Relaxed surfaces of GeZn2Te4 (I-4)

Miller indices refer to the conventional cell with roughly a = 5.9 Å, c = 11.9 Å. A slab's termination, or an adsorbate's site, needn't be the most stable one. Unless it was free, the lattice is the bulk crystal's, which may come from another functional.

A (100) slab (4 Ge, 16 Te and 8 Zn atoms), relaxed in r2SCAN+rVV10:
28
Lattice="5.9093 0 0 0 11.8661 0 0 0 26.3581" pbc="T T F"
Te 3.84 9.935 7.19
Te 1.924 7.887 7.272
Ge 3.436 5.823 8.533
Zn 5.805 8.837 8.751
Zn 3.198 11.378 9.251
Te 1.445 4.534 9.897
Te 4.547 1.555 10.045
Te 4.326 7.504 10.393
Te 1.306 10.235 10.494
Zn 2.911 3.116 11.538
Zn 0.148 5.997 11.639
Ge 5.832 0.114 11.826
Te 1.607 7.68 13.137
Te 4.284 10.347 13.144
Te 1.348 1.747 13.221
Te 4.58 4.414 13.214
Ge 3.032 6.047 14.532
Zn 2.807 0.064 14.719
Zn 0.044 9.049 14.82
Te 1.648 4.302 15.864
Te 4.538 1.571 15.965
Te 4.317 7.488 16.313
Te 1.51 10.467 16.462
Zn 5.666 5.445 17.107
Zn 3.059 2.904 17.607
Ge 5.428 11.756 17.825
Te 1.03 1.954 19.086
Te 5.024 4.002 19.168

A (113) slab (8 Ge, 32 Te and 16 Zn atoms), relaxed in r2SCAN+rVV10 with the first 23 atoms held:
56
Lattice="8.3571 0 0 4.1785 17.2611 0 0 0 26.3043" pbc="T T F"
Te 8.52 10.748 11.023
Te 4.016 10.799 10.975
Zn 4.179 8.157 11.275
Ge 8.357 8.157 11.275
Te 6.303 14.29 11.439
Te 10.411 14.054 11.662
Zn 6.268 11.714 11.993
Te 8.194 0.651 12.411
Te 4.341 0.6 12.46
Zn 4.179 15.271 12.711
Ge 8.357 15.271 12.711
Te 2.124 4.142 12.875
Te 6.233 3.906 13.099
Zn 2.089 1.566 13.429
Te 8.194 7.764 13.848
Te 4.341 7.713 13.896
Ge 4.179 5.123 14.147
Zn 8.357 5.123 14.147
Te 10.481 11.255 14.311
Te 6.233 11.019 14.535
Zn 10.446 8.679 14.866
Te 4.341 14.826 15.332
Te 8.194 14.877 15.284
Te 6.295 10.47 7.024
Te 9.131 13.363 7.538
Te 3.563 13.341 7.587
Te 10.523 9.27 7.778
Ge 4.194 10.902 8.395
Zn 8.438 10.936 8.429
Te 6.288 0.233 8.564
Te 6.249 17.193 8.666
Te 4.063 3.783 9.293
Zn 10.278 15.039 9.271
Te 8.586 3.645 9.726
Ge 8.47 1.071 9.823
Zn 4.042 1.233 9.808
Te 2.092 7.153 9.904
Te 6.312 7.159 10.013
Zn 6.202 4.481 10.484
Ge 4.13 12.266 15.552
Zn 8.472 12.292 15.59
Zn 10.453 15.973 15.72
Te 6.527 1.231 15.865
Te 2.078 0.971 16.053
Zn 4.253 2.256 16.426
Te 8.716 4.679 16.742
Te 4.111 4.831 16.835
Zn 6.48 5.744 17.066
Zn 6.615 10.797 17.327
Te 1.993 7.996 17.45
Ge 8.473 2.09 17.576
Zn 4.072 9.323 17.93
Te 6.413 8.195 18.119
Te 4.345 11.89 18.14
Te 8.705 11.993 18.213
Ge 8.805 9.427 19.134

A (233) slab (7 Ge, 28 Te and 14 Zn atoms), relaxed in r2SCAN+rVV10 with the first 19 atoms held:
49
Lattice="11.068 0 0 4.7833 12.363 0 0 0 24.6867" pbc="T T F"
Zn 5.559 4.979 10.537
Te 8.707 8.805 10.532
Te 4.606 7.434 10.621
Ge 1.603 3.662 10.915
Te 12.038 6.19 11.008
Te 7.98 4.583 11.5
Zn 4.758 1.029 11.672
Te 3.949 3.539 12.047
Te 10.916 2.168 12.135
Zn 5.585 12.076 12.051
Ge 12.696 10.759 12.429
Te 7.28 0.924 12.522
Te 8.005 11.68 13.014
Zn 4.783 8.126 13.186
Zn 11.895 6.81 13.565
Te 10.941 9.265 13.649
Te 15.043 10.636 13.561
Ge 7.938 5.493 13.944
Te 7.305 8.021 14.036
Te 12.465 6.818 7.069
Ge 6.097 1.877 7.363
Te 9.864 5.921 7.499
Zn 2.908 4.884 7.792
Te 5.493 4.521 7.933
Zn 10.227 3.471 8.096
Te 1.589 2.716 8.472
Te 8.419 1.838 8.833
Ge 6.382 8.722 9.026
Te 4.528 0.46 9.089
Zn 14.241 11.876 9.229
Te 5.664 11.365 9.55
Zn 10.303 10.541 9.569
Te 12.774 9.836 9.958
Zn 9.512 6.32 10.164
Zn 11.354 3.142 14.453
Zn 6.991 1.512 15.096
Te 10.289 5.394 15.139
Te 3.295 6.987 15.073
Te 6.277 4.032 15.245
Ge 2.853 0.22 15.415
Ge 3.782 9.472 15.947
Te 1.982 2.475 16.181
Zn 10.83 10.082 16.184
Zn 7.866 8.744 16.462
Te 5.159 0.182 16.579
Te 9.113 0.902 16.6
Te 6.118 10.686 16.843
Te 13.144 10.787 17.458
Te 9.906 8.344 17.813

A (323) slab (7 Ge, 28 Te and 14 Zn atoms), relaxed in r2SCAN+rVV10 with the first 18 atoms held:
49
Lattice="11.068 0 0 -4.7833 12.363 0 0 0 24.8671" pbc="T T F"
Ge 1.552 10.532 10.545
Te 3.087 1.736 10.781
Te -0.892 3.374 11.223
Zn 9.491 0.802 11.302
Te 6.514 4.56 11.533
Zn 5.534 2.118 11.681
Te 2.333 5.901 11.672
Ge 1.578 3.435 12.059
Te -1.671 7.002 12.295
Te 5.418 8.64 12.737
Zn 4.733 6.068 12.816
Te 1.756 9.826 13.047
Zn 0.776 7.384 13.195
Te -2.425 11.167 13.186
Ge -3.18 8.701 13.573
Te 4.639 12.268 13.809
Te 5.444 1.543 14.251
Zn -0.025 11.334 14.33
Te 0.918 2.756 7.226
Te 8.405 3.986 7.736
Te 4.319 5.145 7.702
Ge 10.013 1.024 7.769
Te 0.371 7.058 8.369
Te 7.256 7.77 8.606
Zn 3.031 3.217 8.676
Zn -0.328 4.479 8.865
Ge 6.525 5.254 9.013
Te 2.686 8.533 9.179
Te -0.86 10.731 9.685
Te 6.353 11.809 9.753
Zn -1.482 8.224 9.9
Te 7.132 0.636 10.103
Zn 5.909 9.262 10.218
Te 1.838 2.638 14.601
Zn 0.754 0.253 14.724
Te 8.638 4.079 14.9
Ge 7.931 1.578 15.043
Zn 0.102 4.396 15.273
Te 4.564 5.152 15.315
Zn 6.92 5.901 15.734
Te 0.657 6.807 15.81
Te -2.998 8.181 16.173
Te 3.694 9.028 16.164
Zn 6.048 9.741 16.698
Te -0.323 11.028 16.916
Zn 2.136 10.841 17.039
Ge 3.055 6.576 17.086
Te -4.682 12.225 17.367
Te 8.439 0.638 17.544

A (123) slab (5 Ge, 20 Te and 10 Zn atoms), relaxed in r2SCAN+rVV10 with the first 12 atoms held:
35
Lattice="7.2568 0 0 -2.406 12.9928 0 0 0 24.8739" pbc="T T F"
Zn 0.039 2.695 10.694
Te 1.252 5.021 11.152
Te 4.766 2.753 11.525
Ge 4.889 11.656 11.793
Te 1.439 0.852 12.012
Zn 1.261 9.64 12.342
Te 2.4 12.013 12.483
Zn 4.889 7.625 12.892
Te -1.154 9.951 13.349
Te 2.36 7.682 13.722
Ge 4.889 3.593 13.99
Te -0.967 5.782 14.21
Ge 2.139 1.837 6.846
Te 1.007 5.945 7.04
Te 3.193 4.334 7.519
Te -0.23 2.368 8.067
Zn 6.01 0.102 8.533
Te 3.453 0.329 8.759
Zn 0.006 11.012 9.097
Te 4.682 10.857 9.25
Ge 0.172 6.641 9.477
Te 1.447 8.951 9.755
Te 4.911 7.058 10.15
Zn 3.675 4.728 10.172
Te 2.325 3.651 14.387
Zn 1.076 1.137 14.636
Zn 2.255 12.558 15.191
Te 6.009 1.91 15.587
Zn 2.566 5.747 15.686
Ge 2.405 8.953 16.174
Te -0.06 12.754 16.287
Zn 5.806 7.079 16.387
Te 3.935 10.94 16.418
Te -0.025 9.042 17.039
Te 3.524 6.983 17.65

A (113) slab (8 Ge, 32 Te and 16 Zn atoms), relaxed in r2SCAN+rVV10 with the first 21 atoms held:
56
Lattice="8.3571 0 0 4.1785 17.2611 0 0 0 25.5862" pbc="T T F"
Te 8.52 10.748 11.023
Te 4.016 10.799 10.975
Zn 4.179 8.157 11.275
Ge 8.357 8.157 11.275
Te 6.303 14.29 11.439
Te 10.411 14.054 11.662
Zn 6.268 11.714 11.993
Te 8.194 0.651 12.411
Te 4.341 0.6 12.46
Zn 4.179 15.271 12.711
Ge 8.357 15.271 12.711
Te 2.124 4.142 12.875
Te 6.233 3.906 13.099
Zn 2.089 1.566 13.429
Te 8.194 7.764 13.848
Te 4.341 7.713 13.896
Ge 4.179 5.123 14.147
Zn 8.357 5.123 14.147
Te 10.481 11.255 14.311
Te 6.233 11.019 14.535
Zn 10.446 8.679 14.866
Te 10.354 10.861 7.132
Te 6.19 10.455 7.187
Te 8.126 14.359 7.994
Te 4.276 14.064 8.169
Ge 4.253 11.528 8.446
Te 6.515 0.202 8.543
Zn 8.029 11.707 8.523
Te 6.602 17.057 8.549
Zn 10.279 8.854 8.561
Te 4.205 3.605 9.221
Zn 10.371 14.929 9.179
Te 8.704 3.507 9.504
Zn 4.349 1.1 9.85
Ge 0.276 0.937 9.86
Te 6.33 7.108 9.99
Te 2.068 6.91 10.116
Zn 6.308 4.439 10.495
Te 4.468 14.814 15.345
Te 8.221 14.818 15.305
Ge 4.172 12.235 15.605
Zn 8.382 12.158 15.641
Zn 10.52 15.835 15.71
Te 6.567 1.128 15.798
Te 2.112 0.912 16.011
Zn 4.303 2.182 16.344
Te 8.697 4.634 16.729
Te 4.135 4.748 16.773
Zn 6.483 5.777 17.11
Te 6.521 8.334 17.311
Te 2.096 8.038 17.44
Ge 8.485 2.042 17.512
Zn 4.217 9.413 17.77
Te 4.219 11.94 18.165
Te 8.519 11.929 18.198
Ge 8.532 9.362 18.867

A (113) slab (8 Ge, 32 Te and 16 Zn atoms), relaxed in r2SCAN+rVV10 with the first 21 atoms held:
56
Lattice="8.3571 0 0 4.1785 17.2611 0 0 0 25.5862" pbc="T T F"
Te 8.52 10.748 11.023
Te 4.016 10.799 10.975
Zn 4.179 8.157 11.275
Ge 8.357 8.157 11.275
Te 6.303 14.29 11.439
Te 10.411 14.054 11.662
Zn 6.268 11.714 11.993
Te 8.194 0.651 12.411
Te 4.341 0.6 12.46
Zn 4.179 15.271 12.711
Ge 8.357 15.271 12.711
Te 2.124 4.142 12.875
Te 6.233 3.906 13.099
Zn 2.089 1.566 13.429
Te 8.194 7.764 13.848
Te 4.341 7.713 13.896
Ge 4.179 5.123 14.147
Zn 8.357 5.123 14.147
Te 10.481 11.255 14.311
Te 6.233 11.019 14.535
Zn 10.446 8.679 14.866
Te 10.483 10.7 7.105
Te 6.245 10.295 7.229
Te 8.274 14.115 7.917
Te 4.452 14.026 8.299
Ge 4.341 11.475 8.431
Zn 8.161 11.585 8.441
Zn 10.448 8.707 8.536
Te 6.384 0.185 8.571
Te 6.357 17.197 8.598
Zn 10.424 14.869 9.118
Te 4.133 3.656 9.262
Te 8.606 3.592 9.611
Ge 8.511 1.022 9.832
Zn 4.193 1.119 9.828
Te 6.316 7.115 10.015
Te 2.077 6.848 10.191
Zn 6.24 4.457 10.499
Te 4.492 14.861 15.397
Te 8.234 14.876 15.368
Ge 4.143 12.295 15.492
Zn 8.419 12.264 15.524
Zn 10.536 15.894 15.748
Te 6.552 1.177 15.844
Te 2.078 0.973 16.047
Zn 4.287 2.211 16.397
Te 8.672 4.681 16.749
Te 4.128 4.785 16.807
Zn 6.46 5.828 17.124
Te 6.556 8.437 17.409
Te 2.088 7.925 17.453
Ge 8.461 2.09 17.566
Zn 4.184 9.304 17.814
Te 3.6 11.868 18.159
Te 9.18 11.854 18.158
Ge 8.673 9.213 19.005

A (111) slab (6 Ge, 24 Te and 12 Zn atoms), relaxed in r2SCAN+rVV10 with the first 16 atoms held:
42
Lattice="8.3571 0 0 -4.1785 12.5803 0 0 0 25.7827" pbc="T T F"
Zn 2.089 2.104 10.77
Te -2.054 9.739 11.071
Te 2.054 9.631 11.378
Ge 0 11.192 11.755
Zn 4.179 11.192 11.755
Te 0.163 6.398 12.319
Te 4.016 6.421 12.253
Zn -2.089 7.7 12.741
Te 6.303 2.755 13.042
Te 2.054 2.647 13.349
Ge 0 4.208 13.726
Zn 4.179 4.208 13.726
Te -0.163 12.017 14.224
Te 4.341 11.994 14.29
Zn 6.268 0.716 14.711
Te 2.124 8.351 15.013
Te 2.498 11.027 7.078
Te -1.64 10.401 7.387
Ge -3.589 12.133 7.864
Te -0.07 7.774 7.997
Te 4.267 7.589 8.227
Zn 0.35 11.816 8.294
Zn 2.123 8.959 8.822
Te 2.061 4.198 9.11
Te 6.221 4.065 9.197
Ge 4.218 5.554 9.785
Zn -0.147 5.675 9.765
Te -0.049 0.706 10.13
Te 4.418 0.82 10.347
Te -2.097 8.252 15.327
Ge 4.191 9.798 15.725
Zn 0.016 9.836 15.79
Zn 2.285 6.049 16.144
Te -0.091 5.016 16.241
Te 4.511 4.898 16.277
Te 2.33 1.418 17.03
Zn 0.039 2.536 17.075
Te 6.232 1.204 17.329
Zn -1.946 11.628 18.021
Ge 4.277 2.935 18.157
Te 4.138 10.377 18.221
Te 0.212 10.338 18.306

A (111) slab (6 Ge, 24 Te and 12 Zn atoms), relaxed in r2SCAN+rVV10 with the first 16 atoms held:
42
Lattice="8.3571 0 0 -4.1785 12.5803 0 0 0 25.7827" pbc="T T F"
Zn 2.089 2.104 10.77
Te -2.054 9.739 11.071
Te 2.054 9.631 11.378
Ge 0 11.192 11.755
Zn 4.179 11.192 11.755
Te 0.163 6.398 12.319
Te 4.016 6.421 12.253
Zn -2.089 7.7 12.741
Te 6.303 2.755 13.042
Te 2.054 2.647 13.349
Ge 0 4.208 13.726
Zn 4.179 4.208 13.726
Te -0.163 12.017 14.224
Te 4.341 11.994 14.29
Zn 6.268 0.716 14.711
Te 2.124 8.351 15.013
Te 2.57 11.027 7.083
Te -1.555 10.382 7.402
Ge -3.517 12.149 7.859
Te -0.026 7.781 7.974
Te 4.333 7.636 8.307
Zn 0.429 11.812 8.302
Zn 2.15 8.957 8.81
Te 2.062 4.207 9.114
Te 6.23 4.071 9.207
Ge 4.22 5.556 9.787
Zn -0.145 5.698 9.754
Te -0.036 0.704 10.129
Te 4.427 0.823 10.356
Te -2.093 8.256 15.327
Ge 4.193 9.799 15.72
Zn 0.019 9.841 15.788
Zn 2.281 6.045 16.142
Te -0.096 5.02 16.243
Te 4.512 4.902 16.279
Te 2.314 1.417 17.019
Zn 0.026 2.541 17.07
Te 6.228 1.196 17.337
Zn -1.948 11.617 18.008
Ge 4.266 2.923 18.132
Te 4.138 10.384 18.212
Te 0.217 10.356 18.303

A (125) slab (6 Ge, 24 Te and 12 Zn atoms), relaxed in r2SCAN+rVV10 with the first 16 atoms held:
42
Lattice="11.068 0 0 3.1804 10.6012 0 0 0 24.6235" pbc="T T F"
Te 11.297 4.183 10.431
Zn 4.783 8.5 10.661
Te 2.384 7.36 10.853
Zn 3.982 1.316 11.103
Te 1.535 0.424 11.505
Ge 6.361 4.733 11.544
Te 3.892 3.897 11.623
Te 6.565 7.249 12.196
Zn 7.938 0.965 12.427
Te 8.72 10.427 12.619
Zn 10.317 4.382 12.869
Te 7.87 3.491 13.27
Ge 12.696 7.799 13.31
Te 10.227 6.964 13.389
Te 12.9 10.316 13.962
Zn 3.206 4.032 14.193
Te 0.739 1.431 7.302
Te 2.938 5.075 7.321
Ge 7.885 9.245 7.481
Zn 3.014 2.602 7.804
Zn 5.135 5.936 8.098
Te 5.324 8.53 8.096
Te 4.949 1.108 8.645
Te 7.046 4.384 9.02
Zn 9.313 5.553 9.482
Te 9.33 8.102 9.538
Ge 11.105 1.633 9.738
Te 8.584 0.938 9.822
Zn 11.712 8.979 9.865
Te 11.861 2.812 14.378
Zn 5.615 7.398 14.622
Te 3.118 6.572 15.044
Ge 4.691 0.35 15.056
Te 5.522 9.958 15.338
Te 4.778 2.799 15.908
Zn 9.354 7.042 15.906
Zn 8.248 0.266 15.979
Ge 10.644 3.714 16.438
Te 6.966 6.15 16.396
Te 9.347 9.616 16.808
Te 8.603 2.519 17.213
Te 11.106 5.858 17.57

A (125) slab (6 Ge, 24 Te and 12 Zn atoms), relaxed in r2SCAN+rVV10 with the first 16 atoms held:
42
Lattice="11.068 0 0 3.1804 10.6012 0 0 0 24.6235" pbc="T T F"
Te 11.297 4.183 10.431
Zn 4.783 8.5 10.661
Te 2.384 7.36 10.853
Zn 3.982 1.316 11.103
Te 1.535 0.424 11.505
Ge 6.361 4.733 11.544
Te 3.892 3.897 11.623
Te 6.565 7.249 12.196
Zn 7.938 0.965 12.427
Te 8.72 10.427 12.619
Zn 10.317 4.382 12.869
Te 7.87 3.491 13.27
Ge 12.696 7.799 13.31
Te 10.227 6.964 13.389
Te 12.9 10.316 13.962
Zn 3.206 4.032 14.193
Te 0.683 1.445 7.28
Te 2.932 5.097 7.391
Ge 7.887 9.249 7.528
Zn 2.958 2.607 7.789
Zn 5.164 5.928 8.127
Te 5.344 8.502 8.103
Te 4.912 1.121 8.629
Te 7.06 4.354 9.034
Zn 9.307 5.549 9.495
Te 9.321 8.101 9.575
Ge 11.101 1.632 9.726
Te 8.579 0.935 9.823
Zn 11.711 8.982 9.885
Te 11.846 2.822 14.38
Zn 5.637 7.422 14.661
Ge 4.67 0.358 15.043
Te 3.128 6.568 15.035
Te 5.477 9.995 15.19
Te 4.786 2.795 15.896
Zn 9.353 7.045 15.903
Zn 8.253 0.241 15.993
Te 7.001 6.048 16.325
Ge 10.636 3.698 16.456
Te 9.323 9.611 16.794
Te 8.678 2.426 17.312
Te 11.104 5.853 17.567

A (314) slab (7 Ge, 28 Te and 14 Zn atoms), relaxed in r2SCAN+rVV10 with the first 21 atoms held:
49
Lattice="7.2568 0 0 -2.4447 18.0567 0 0 0 24.8311" pbc="T T F"
Te 3.638 4.875 10.292
Ge 4.851 2.575 10.49
Zn 0 11.603 10.49
Te -1.4 13.868 10.565
Zn 1.222 4.509 11.28
Te 2.489 15.608 11.307
Te 0.124 6.902 11.377
Te -1.213 17.771 11.873
Zn 4.851 6.443 12.071
Te 3.451 8.707 12.146
Ge 0 15.471 12.071
Te 0.083 10.448 12.888
Zn 3.628 17.405 12.861
Te 4.974 1.742 12.958
Te 3.638 12.611 13.455
Zn 2.445 1.282 13.652
Te 1.045 3.547 13.727
Ge 4.851 10.311 13.652
Zn 1.222 12.245 14.443
Te 4.934 5.287 14.469
Te 0.124 14.638 14.539
Te 1.017 15.315 6.865
Te 5.99 6.645 7.077
Ge 3.12 13.658 7.232
Te 4.351 16.201 7.493
Te 2.584 7.806 8.239
Zn -0.864 15.099 8.436
Zn 6.178 4.731 8.598
Te -1.194 10.177 8.706
Te 3.622 1.139 8.788
Ge 0.106 7.918 8.882
Zn 2.205 16.794 8.862
Te 0.085 2.73 9.645
Zn 3.58 9.814 9.58
Te 2.492 12.185 9.664
Te 1.283 7.5 15.126
Ge 2.451 5.155 15.293
Zn 4.845 13.976 15.338
Te 3.424 16.498 15.401
Zn 5.974 7.334 15.525
Te 2.515 0.087 16.086
Ge -0.041 0.379 16.276
Zn 2.556 9.422 16.312
Te 5.143 9.619 16.257
Zn 3.623 2.223 17.017
Te 1.589 11.699 17.042
Te 6.186 2.362 17.338
Te 3.934 13.067 17.632
Te 2.525 4.409 17.73
